Relaxed structures: Zr(0001) on BaO-ended BaZrO3(001) (cubic perovskite structure)

The metal film is strained to fit the substrate, and the learned potential PET-MAD placed it. DFT then relaxed the substrate's upper half and the film's two nearest planes, with the rest of the film rigid.

The interface (12 Ba, 36 O and 60 Zr atoms), relaxed in r2SCAN+rVV10:
108
Lattice="4.1933 8.3866 0 -8.3866 8.3866 0 0 0 27.8957" pbc="T T F"
Zr -2.096 2.097 5.516
O 0 2.097 5.503
O -2.097 4.193 5.5
O 2.096 4.193 5.5
Zr -6.29 6.29 5.516
O -4.194 6.29 5.503
Zr -2.096 6.29 5.516
O 0 6.29 5.503
Zr 2.097 6.29 5.516
O -6.29 8.386 5.5
O -2.097 8.386 5.5
O 2.096 8.386 5.5
Zr -6.29 10.483 5.516
O -4.194 10.483 5.503
Zr -2.096 10.483 5.516
O 0 10.483 5.503
O -2.097 12.58 5.5
O -4.194 14.676 5.503
Ba 0 0 7.491
O -2.097 2.097 7.491
Ba -4.193 4.193 7.491
Ba 0 4.193 7.491
O -6.29 6.29 7.491
O -2.097 6.29 7.491
O 2.097 6.29 7.491
Ba -4.193 8.387 7.491
Ba 0 8.387 7.491
O -6.29 10.483 7.491
O -2.097 10.483 7.491
Ba -4.193 12.58 7.491
O -0.007 2.133 9.544
O 2.097 4.192 9.519
O -2.099 8.392 9.506
Zr -2.081 2.093 9.605
O -2.134 4.214 9.628
Zr -6.277 6.276 9.642
O -4.199 6.327 9.584
Zr -2.12 6.332 9.611
O 0.006 6.304 9.628
Zr 2.136 6.255 9.618
O -6.331 8.395 9.64
O 2.161 8.367 9.619
O 0.025 10.444 9.585
Zr -6.322 10.513 9.621
Zr -2.062 10.457 9.612
O -2.043 12.565 9.627
O -4.168 14.623 9.61
O -4.195 10.49 9.653
Ba -0.083 4.285 11.472
Ba 0.128 8.318 11.502
Ba -4.298 8.461 11.509
Ba -4.163 4.199 11.589
Ba -4.089 12.494 11.557
Ba -4.165 16.712 11.583
O -2.024 2.085 11.726
O -2.193 6.51 11.748
O -1.976 10.326 11.725
O 2.189 6.105 11.755
O -6.229 6.256 11.8
O -6.465 10.666 11.755
Zr -1.936 2.075 13.818
Zr -2.323 6.819 13.841
Zr -1.801 10.043 13.806
Zr 2.297 5.821 13.876
Zr -6.697 10.933 13.866
Zr -6.184 6.224 13.999
Zr -0.539 4.672 14.817
Zr 0.554 8.109 14.788
Zr -4.649 8.925 14.832
Zr 0.132 12.438 14.841
Zr -3.776 12.001 14.881
Zr -4.177 16.634 14.859
Zr -3.977 6.968 16.814
Zr -0.342 2.16 16.899
Zr -2.623 9.923 16.9
Zr 1.122 4.921 16.992
Zr -0.943 7.381 17.001
Zr 0.549 10.274 16.999
Zr -5.558 10.806 17.043
Zr -1.447 12.833 17.046
Zr 2.335 7.735 17.148
Zr -6.732 7.873 17.129
Zr -4.18 13.779 17.073
Zr -2.246 4.624 17.211
Zr 0.13 0.378 19.688
Zr -1.617 3.173 19.688
Zr 1.528 3.173 19.688
Zr -3.365 5.969 19.688
Zr -0.22 5.969 19.688
Zr 2.925 5.969 19.688
Zr -5.112 8.764 19.688
Zr -1.967 8.764 19.688
Zr 1.178 8.764 19.688
Zr -3.714 11.56 19.688
Zr -0.569 11.56 19.688
Zr -2.316 14.355 19.688
Zr 0.013 2.241 22.257
Zr -4.879 5.037 22.257
Zr -1.734 5.037 22.257
Zr 1.411 5.037 22.257
Zr -6.626 7.832 22.257
Zr -3.481 7.832 22.257
Zr -0.336 7.832 22.257
Zr 2.809 7.832 22.257
Zr -5.228 10.628 22.257
Zr -2.083 10.628 22.257
Zr 1.062 10.628 22.257
Zr -3.831 13.423 22.257

The strained film alone (48 Zr atoms), relaxed in r2SCAN+rVV10:
48
Lattice="4.1933 8.3866 0 -8.3866 8.3866 0 0 0 27.8957" pbc="T T F"
Zr -1.604 9.936 14.034
Zr -1.718 2.397 14.154
Zr -0.545 5.209 14.499
Zr -2.559 7.113 14.464
Zr -0.006 0.178 14.645
Zr 1.393 2.993 14.598
Zr -3.988 4.122 14.603
Zr 2.654 5.873 14.56
Zr 0.683 8.187 14.562
Zr -4.711 9.198 14.619
Zr -6.15 6.341 14.71
Zr -3.493 12.002 14.66
Zr -4.136 7.214 16.943
Zr -2.64 9.96 16.893
Zr 0.539 10.36 16.883
Zr -0.351 2.299 16.991
Zr -2.264 4.756 17.028
Zr 1.072 5.085 17.047
Zr -0.899 7.507 17.036
Zr 2.421 7.874 17.022
Zr -6.82 8.208 17.032
Zr -1.381 12.811 17.003
Zr -4.097 13.855 16.958
Zr -5.406 10.975 17.063
Zr 0.13 0.378 19.688
Zr -1.617 3.173 19.688
Zr 1.528 3.173 19.688
Zr -3.365 5.969 19.688
Zr -0.22 5.969 19.688
Zr 2.925 5.969 19.688
Zr -5.112 8.764 19.688
Zr -1.967 8.764 19.688
Zr 1.178 8.764 19.688
Zr -3.714 11.56 19.688
Zr -0.569 11.56 19.688
Zr -2.316 14.355 19.688
Zr 0.013 2.241 22.257
Zr -4.879 5.037 22.257
Zr -1.734 5.037 22.257
Zr 1.411 5.037 22.257
Zr -6.626 7.832 22.257
Zr -3.481 7.832 22.257
Zr -0.336 7.832 22.257
Zr 2.809 7.832 22.257
Zr -5.228 10.628 22.257
Zr -2.083 10.628 22.257
Zr 1.062 10.628 22.257
Zr -3.831 13.423 22.257

The substrate's slab alone (12 Ba, 36 O and 12 Zr atoms), relaxed in r2SCAN+rVV10:
60
Lattice="4.1933 8.3866 0 -8.3866 8.3866 0 0 0 27.8957" pbc="T T F"
Zr -2.096 2.097 5.516
O 0 2.097 5.503
O -2.097 4.193 5.5
O 2.096 4.193 5.5
Zr -6.29 6.29 5.516
O -4.194 6.29 5.503
Zr -2.096 6.29 5.516
O 0 6.29 5.503
Zr 2.097 6.29 5.516
O -6.29 8.386 5.5
O -2.097 8.386 5.5
O 2.096 8.386 5.5
Zr -6.29 10.483 5.516
O -4.194 10.483 5.503
Zr -2.096 10.483 5.516
O 0 10.483 5.503
O -2.097 12.58 5.5
O -4.194 14.676 5.503
Ba 0 0 7.491
O -2.097 2.097 7.491
Ba -4.193 4.193 7.491
Ba 0 4.193 7.491
O -6.29 6.29 7.491
O -2.097 6.29 7.491
O 2.097 6.29 7.491
Ba -4.193 8.387 7.491
Ba 0 8.387 7.491
O -6.29 10.483 7.491
O -2.097 10.483 7.491
Ba -4.193 12.58 7.491
O 0 2.095 9.644
O -2.096 4.193 9.643
O 2.097 4.193 9.643
O -4.193 6.288 9.644
O 0 6.288 9.644
O -6.29 8.386 9.643
O -2.096 8.386 9.643
O 2.097 8.386 9.643
O -4.193 10.482 9.644
O 0 10.482 9.644
O -2.096 12.58 9.643
O -4.193 14.675 9.644
Zr -2.098 2.1 9.67
Zr -6.291 6.294 9.67
Zr -2.098 6.294 9.67
Zr 2.095 6.294 9.67
Zr -6.291 10.487 9.67
Zr -2.098 10.487 9.67
Ba -0.007 0.018 11.555
Ba -4.2 4.212 11.555
Ba -0.007 4.212 11.555
Ba -4.2 8.405 11.555
Ba -0.007 8.405 11.555
Ba -4.2 12.598 11.555
O -2.091 6.274 11.696
O 2.103 6.274 11.696
O -6.284 10.467 11.696
O -2.091 10.467 11.696
O 2.103 10.467 11.696
O -2.091 14.66 11.696

The strained film alone (48 Zr atoms), relaxed in r2SCAN+rVV10:
48
Lattice="4.1933 8.3866 0 -8.3866 8.3866 0 0 0 27.8957" pbc="T T F"
Zr -2 2.313 13.913
Zr 1.145 2.313 13.913
Zr -3.747 5.108 13.913
Zr -0.602 5.108 13.913
Zr 2.543 5.108 13.913
Zr -5.494 7.904 13.913
Zr -2.349 7.904 13.913
Zr 0.796 7.904 13.913
Zr 3.941 7.904 13.913
Zr -4.097 10.7 13.913
Zr -0.952 10.7 13.913
Zr -2.699 13.495 13.913
Zr -0.505 1.32 16.358
Zr -2.253 4.116 16.358
Zr 0.892 4.116 16.358
Zr -4 6.911 16.358
Zr -0.855 6.911 16.358
Zr 2.29 6.911 16.358
Zr -5.747 9.707 16.358
Zr -2.602 9.707 16.358
Zr 0.543 9.707 16.358
Zr -4.349 12.502 16.358
Zr -1.204 12.502 16.358
Zr -2.952 15.298 16.358
Zr -1.915 2.361 19.044
Zr -3.662 5.157 19.044
Zr -0.517 5.157 19.044
Zr -5.409 7.953 19.044
Zr -2.264 7.953 19.044
Zr 0.881 7.953 19.044
Zr -7.157 10.748 19.044
Zr -4.012 10.748 19.044
Zr -0.867 10.748 19.044
Zr -5.759 13.544 19.044
Zr -2.614 13.544 19.044
Zr -4.361 16.339 19.044
Zr -0.284 1.43 21.613
Zr -2.032 4.225 21.613
Zr 1.113 4.225 21.613
Zr -6.924 7.021 21.613
Zr -3.779 7.021 21.613
Zr -0.634 7.021 21.613
Zr 2.511 7.021 21.613
Zr -5.526 9.816 21.613
Zr -2.381 9.816 21.613
Zr 0.764 9.816 21.613
Zr -4.128 12.612 21.613
Zr -0.983 12.612 21.613
